Relaxed structures from a DFT study of Cr on Si's site in SiO2 (P3221)

They can include metastable forms and reference structures, such as a clean host or a free molecule. Learned potentials proposed many of the starting structures, and made any amorphous part.

A periodic cell (CrO96Si47, charge +1, net moment 1 μB), relaxed in r2SCAN:
144
Lattice="-12.2978 4.2601 0 -2.4596 -12.7802 0 7.3787 4.2601 10.8319" pbc="T T T"
Cr -13.432 -6.222 0.001
Si -3.628 -6.226 0.012
Si -10.992 -2.003 0.006
Si -1.158 -1.996 0.005
Si -8.528 2.246 0.011
O -4.606 -10.283 0.619
O -11.862 -5.994 0.579
O -7.046 -6.016 0.637
O -2.148 -6.03 0.617
O -9.534 -1.76 0.645
O -4.609 -1.763 0.63
O -11.99 2.515 0.636
O -7.069 2.495 0.642
O -2.164 -11.014 1.239
O -9.48 -6.796 1.177
O -4.598 -6.749 1.19
O -11.995 -2.52 1.167
O -7.068 -2.496 1.165
O -2.152 -2.495 1.176
O -9.534 1.757 1.172
O -4.602 1.767 1.165
Si -3.698 -10.772 1.847
Si -6.065 -6.519 1.822
Si -1.159 -6.525 1.8
Si -8.525 -2.256 1.807
Si -3.622 -2.27 1.804
Si -11 1.993 1.804
Si -6.066 1.993 1.808
Si -10.906 -6.548 1.854
O -11.547 -7.899 2.418
O -6.589 -7.91 2.447
O -1.688 -7.921 2.424
O -4.144 -3.657 2.441
O -9.045 -3.645 2.446
O 0.766 -3.649 2.436
O -6.584 0.608 2.447
O -1.714 0.61 2.454
O -3.577 -9.647 2.981
O -10.91 -5.4 2.969
O -6.017 -5.407 2.992
O -1.098 -5.415 2.97
O -3.571 -1.16 2.982
O -8.462 -1.145 2.979
O 1.361 -1.143 2.967
O -6.006 3.113 2.971
Si -7.53 -8.522 3.611
Si -2.617 -8.504 3.614
Si -5.077 -4.255 3.618
Si -0.162 -4.264 3.608
Si -9.972 -4.243 3.622
Si -7.525 0.003 3.614
Si -2.644 -0.018 3.632
Si -10.006 4.258 3.613
O -8.478 -7.373 4.232
O -3.546 -7.35 4.235
O -1.096 -3.118 4.25
O -8.463 1.155 4.243
O 1.364 1.156 4.237
O -10.921 -3.11 4.254
O -6.012 -3.103 4.251
O -3.568 1.142 4.26
O -1.687 -9.133 4.772
O -9.052 -4.874 4.785
O -4.147 -4.86 4.794
O 0.78 -4.872 4.773
O -6.597 -0.602 4.793
O -1.686 -0.617 4.781
O -4.144 3.647 4.787
O -9.051 3.657 4.764
Si -8.535 -6.268 5.413
Si 1.304 -6.251 5.42
Si -3.611 -6.247 5.416
Si -6.069 -1.99 5.419
Si -1.144 -1.999 5.414
Si -8.528 2.271 5.408
Si -3.618 2.263 5.426
Si 1.301 2.265 5.417
O -7.071 -6.042 6.047
O 0.321 -1.753 6.04
O -7.066 2.512 6.046
O 2.766 2.5 6.045
O -2.151 -6.012 6.054
O -4.606 -1.76 6.062
O -9.532 -1.749 6.066
O -2.153 2.492 6.055
O -4.605 -6.777 6.578
O 0.309 -6.759 6.585
O -7.063 -2.489 6.597
O -2.134 -2.494 6.595
O 2.78 -2.487 6.585
O -4.611 1.763 6.601
O 0.305 1.755 6.581
O -7.075 6.008 6.577
Si -6.073 -6.56 7.203
Si -1.154 -6.522 7.22
Si -8.532 -2.272 7.218
Si -3.596 -2.256 7.218
Si 1.311 -2.255 7.215
Si -6.074 2.021 7.218
Si -1.154 1.993 7.226
Si 3.762 1.992 7.215
O 0.79 -3.647 7.842
O -1.683 -7.906 7.855
O -9.046 -3.653 7.864
O -4.112 -3.656 7.852
O -6.613 0.628 7.86
O -1.678 0.607 7.866
O 3.233 0.609 7.852
O -4.139 4.849 7.859
O -6 -5.435 8.376
O -1.09 -5.404 8.388
O 3.838 -5.427 8.415
O -3.552 -1.159 8.407
O 1.366 -1.149 8.393
O -6.026 3.115 8.401
O -1.091 3.11 8.392
O 3.832 3.107 8.383
Si 2.304 -8.528 9.023
Si -5.022 -4.329 8.985
Si -0.145 -4.258 9.01
Si -2.608 -0.004 9.035
Si 2.294 0.011 9.023
Si -7.607 0.061 8.98
Si -5.078 4.256 9.036
Si -0.154 4.26 9.024
O -5.998 -3.124 9.6
O 1.369 -7.375 9.652
O -1.075 -3.107 9.654
O 3.77 -3.084 9.658
O -3.556 1.132 9.676
O 1.356 1.161 9.652
O -6.006 5.413 9.667
O -1.095 5.412 9.657
O -4.139 -4.875 10.208
O 0.793 -4.868 10.179
O -1.685 -0.621 10.213
O 3.228 -0.587 10.205
O -4.146 3.639 10.202
O 0.78 3.66 10.198
O 5.702 3.654 10.198
O -6.646 -0.491 10.252
Si 1.296 -6.258 10.813
Si -1.119 -1.999 10.824
Si 1.305 2.27 10.827

A periodic cell (CrO96Si47, net moment 2 μB), relaxed in r2SCAN:
144
Lattice="-12.2978 4.2601 0 -2.4596 -12.7802 0 7.3787 4.2601 10.8319" pbc="T T T"
Si -6.057 -10.514 -0.001
Si -8.499 -6.267 0.016
Cr -13.433 -6.219 0.002
Si -11.001 -2.021 0.002
Si -1.159 -2.001 0
O -4.593 -10.289 0.641
O -7.029 -6.011 0.625
O -2.154 -6.028 0.607
O -11.817 -5.942 0.617
O -9.543 -1.77 0.644
O -4.619 -1.769 0.64
O -11.995 2.497 0.635
O -7.073 2.508 0.63
O -9.442 -6.789 1.225
O -4.591 -6.76 1.179
O -12 -2.523 1.168
O -7.077 -2.502 1.161
O -2.159 -2.496 1.171
O -9.532 1.765 1.165
O -4.607 1.777 1.163
O -2.147 -11.067 1.306
Si -10.915 -6.528 1.833
Si -6.056 -6.523 1.811
Si -1.169 -6.535 1.787
Si -8.535 -2.262 1.807
Si -3.624 -2.274 1.81
Si -10.995 1.997 1.801
Si -6.072 2.006 1.797
Si -3.646 -10.787 1.854
O -11.529 -7.901 2.414
O -6.591 -7.908 2.441
O -1.7 -7.919 2.427
O -4.138 -3.663 2.449
O -11.516 0.609 2.437
O -6.593 0.619 2.432
O -9.048 -3.647 2.453
O -1.743 0.614 2.467
O -3.599 -9.654 3.006
O -10.871 -5.445 3.03
O -6.007 -5.415 2.987
O -1.1 -5.412 2.951
O -3.579 -1.169 2.99
O -8.464 -1.14 2.97
O 1.361 -1.142 2.963
O -6.012 3.12 2.966
Si -7.53 -8.519 3.607
Si -2.627 -8.516 3.61
Si -9.958 -4.263 3.637
Si -5.074 -4.264 3.623
Si -0.159 -4.271 3.596
Si -7.523 0.006 3.604
Si -2.655 -0.019 3.637
Si -10.002 4.272 3.59
O -8.467 -7.371 4.245
O -3.54 -7.349 4.237
O -1.088 -3.119 4.238
O -8.458 1.154 4.244
O 1.364 1.155 4.239
O -10.911 -3.126 4.265
O -6.012 -3.112 4.253
O -3.593 1.12 4.285
O -1.687 -9.13 4.774
O -9.007 -4.855 4.801
O -4.15 -4.869 4.804
O 0.771 -4.888 4.764
O -6.582 -0.607 4.767
O -1.697 -0.626 4.787
O -4.138 3.641 4.773
O -9.062 3.661 4.753
Si -8.519 -6.262 5.42
Si -3.609 -6.257 5.423
Si 1.307 -6.259 5.42
Si -6.069 -1.991 5.416
Si -1.15 -2.009 5.411
Si -8.531 2.284 5.397
Si -3.629 2.258 5.431
Si 1.298 2.265 5.412
O 0.311 -1.759 6.045
O -7.07 2.553 6.026
O -7.053 -6.056 6.056
O -2.151 -6.011 6.065
O -4.606 -1.768 6.059
O -9.535 -1.741 6.065
O -2.165 2.482 6.067
O 2.759 2.501 6.054
O -4.598 -6.809 6.577
O 0.308 -6.763 6.585
O -7.075 -2.476 6.584
O -2.14 -2.521 6.579
O 2.774 -2.479 6.571
O -4.63 1.78 6.606
O 0.299 1.757 6.577
O -7.073 6.025 6.578
Si -6.059 -6.577 7.215
Si -1.149 -6.52 7.228
Si -3.601 -2.285 7.216
Si -8.534 -2.249 7.229
Si 1.313 -2.25 7.215
Si -6.103 2.024 7.207
Si -1.157 1.988 7.231
Si 3.764 2.003 7.217
O -4.112 -3.688 7.83
O -6.674 0.637 7.797
O -1.678 -7.904 7.864
O -9.053 -3.64 7.858
O 0.792 -3.636 7.854
O -1.669 0.602 7.879
O 3.246 0.62 7.864
O -4.144 4.826 7.853
O -5.98 -5.469 8.385
O -1.072 -5.405 8.395
O 3.814 -5.403 8.411
O -3.533 -1.178 8.392
O 1.372 -1.133 8.383
O -6.048 3.111 8.401
O -1.087 3.112 8.391
O 3.829 3.123 8.381
Si 2.31 -8.517 9.023
Si -5.063 -4.293 8.988
Si -0.132 -4.257 9.026
Si -2.606 -0.025 9.04
Si 2.298 0.019 9.028
Si -7.592 0.065 8.996
Si -5.086 4.242 9.031
Si -0.158 4.265 9.028
O -6.055 -3.136 9.536
O 3.753 -3.043 9.606
O 1.354 1.172 9.644
O 1.376 -7.372 9.667
O -1.072 -3.119 9.676
O -3.549 1.121 9.669
O -6.008 5.402 9.666
O -1.096 5.418 9.657
O -4.148 -4.86 10.196
O 0.814 -4.866 10.187
O -1.676 -0.633 10.215
O 3.214 -0.572 10.224
O -6.635 -0.429 10.211
O -4.154 3.621 10.194
O 5.7 3.643 10.189
O 0.773 3.662 10.206
Si 3.748 -1.972 10.822
Si 1.298 2.27 10.829
Si -1.158 6.531 10.828

A periodic cell (CrO96Si47, charge -1, net moment 3 μB), relaxed in r2SCAN:
144
Lattice="-12.2978 4.2601 0 -2.4596 -12.7802 0 7.3787 4.2601 10.8319" pbc="T T T"
Si -6.064 -10.539 -0.001
Si -13.474 -6.259 0.027
Si -8.524 -6.255 0.016
O -9.555 -1.72 0.618
O -4.617 -1.678 0.617
O -12.009 2.436 0.624
O -7.055 2.486 0.639
O -4.615 -10.277 0.655
O -2.164 -6.052 0.654
O -12.012 -5.994 0.653
O -7.074 -6.022 0.678
O -4.621 -6.801 1.148
O -7.087 -2.442 1.102
O -9.524 1.758 1.135
O -2.167 -11.007 1.215
O -9.546 -6.747 1.164
O -11.982 -2.543 1.173
O -2.169 -2.415 1.223
O -4.602 1.737 1.167
Si -3.632 -10.761 1.844
Si -11.004 -6.502 1.805
Si -6.059 -6.538 1.83
Si -1.142 -6.544 1.805
Si -8.542 -2.236 1.766
Si -3.651 -2.198 1.805
Si -10.986 1.977 1.78
Si -6.063 1.98 1.805
O -11.521 -7.887 2.447
O -1.646 -7.936 2.438
O -9.061 -3.627 2.395
O -4.204 -3.589 2.387
O -6.583 0.593 2.443
O -6.6 -7.913 2.475
O -11.477 0.601 2.462
O -1.722 0.656 2.509
O 1.373 -1.146 2.933
O -3.573 -9.626 2.992
O -10.941 -5.375 2.957
O -5.944 -5.423 2.986
O -1.057 -5.412 2.956
O -8.47 -1.142 2.955
O -3.618 -1.101 2.993
O -6.006 3.092 2.971
Si -7.569 -8.515 3.627
Si -2.599 -8.498 3.615
Si -5.026 -4.256 3.613
Si -0.128 -4.273 3.62
Si -9.98 -4.241 3.583
Si -7.518 -0.018 3.611
Si -9.998 4.254 3.595
Si -2.666 0.017 3.658
O -8.555 -7.387 4.208
O -3.476 -7.305 4.229
O -10.906 -3.087 4.233
O -1.071 -3.124 4.249
O 1.351 1.123 4.248
O -5.986 -3.151 4.292
O -8.44 1.138 4.255
O -3.606 1.141 4.329
O -9.05 -4.862 4.732
O -3.957 -4.794 4.69
O -1.668 -9.143 4.769
O 0.813 -4.868 4.793
O -6.593 -0.651 4.77
O -1.729 -0.642 4.799
O -9.063 3.631 4.757
O -4.198 3.644 4.81
Si -8.483 -6.243 5.377
Si -3.406 -6.152 5.385
Si 1.372 -6.248 5.416
Si -6.055 -2.018 5.439
Si -1.181 -2.024 5.426
Si 1.297 2.249 5.408
Si -8.536 2.258 5.415
Si -3.687 2.274 5.483
O -1.85 -5.959 5.844
O -6.99 -6.02 5.855
O -9.443 -1.748 6.007
O 0.273 -1.753 6.071
O -4.594 -1.745 6.064
O -7.1 2.504 6.102
O -2.211 2.517 6.089
O 2.756 2.467 6.051
O -2.168 -2.554 6.592
O -7.034 -2.496 6.632
O 2.738 -2.505 6.558
O 0.274 1.764 6.558
O -7.048 6.078 6.558
O 0.455 -6.753 6.651
O -4.196 -6.556 6.686
O -4.671 1.766 6.663
Cr -5.967 -6.706 7.221
Si -1.061 -6.486 7.155
Si -8.517 -2.29 7.221
Si -3.626 -2.288 7.242
Si 1.295 -2.244 7.221
Si -1.171 2.028 7.221
Si 3.794 1.996 7.2
Si -6.151 1.936 7.287
O -1.655 -7.853 7.78
O -9.08 -3.677 7.81
O -6.678 0.489 7.791
O -4.523 4.616 7.756
O -4.2 -3.638 7.885
O 0.799 -3.624 7.884
O -1.665 0.645 7.884
O 3.294 0.6 7.851
O -1.079 -5.38 8.34
O 3.775 -5.477 8.435
O -3.515 -1.153 8.391
O 1.38 -1.113 8.371
O 3.807 3.106 8.378
O -1.075 3.173 8.354
O -6.049 -5.477 8.587
O -6.213 2.882 8.598
Si 2.315 -8.546 9.003
Si -0.148 -4.26 9.027
Si -7.574 -0.053 9.026
Si -2.598 0 9.035
Si 2.342 0.011 9.016
Si -0.127 4.33 8.959
Si -5.11 -4.295 9.066
Si -5.268 4.133 9.058
O 3.809 -3.139 9.649
O 1.42 1.176 9.643
O -1.058 5.457 9.632
O 1.4 -7.397 9.672
O -6.023 -3.114 9.711
O -1.074 -3.116 9.685
O -3.547 1.133 9.673
O -6.168 5.29 9.752
O 0.814 3.693 10.114
O 0.774 -4.903 10.187
O -4.084 -4.805 10.234
O -6.632 -0.62 10.21
O -1.65 -0.609 10.195
O 3.24 -0.635 10.194
O -4.234 3.618 10.213
O 5.721 3.608 10.15
Si 3.764 -2.026 10.823
Si 6.198 2.224 10.83
Si -3.64 2.261 10.827
Si 1.317 2.317 10.784
Si -1.14 6.556 10.815
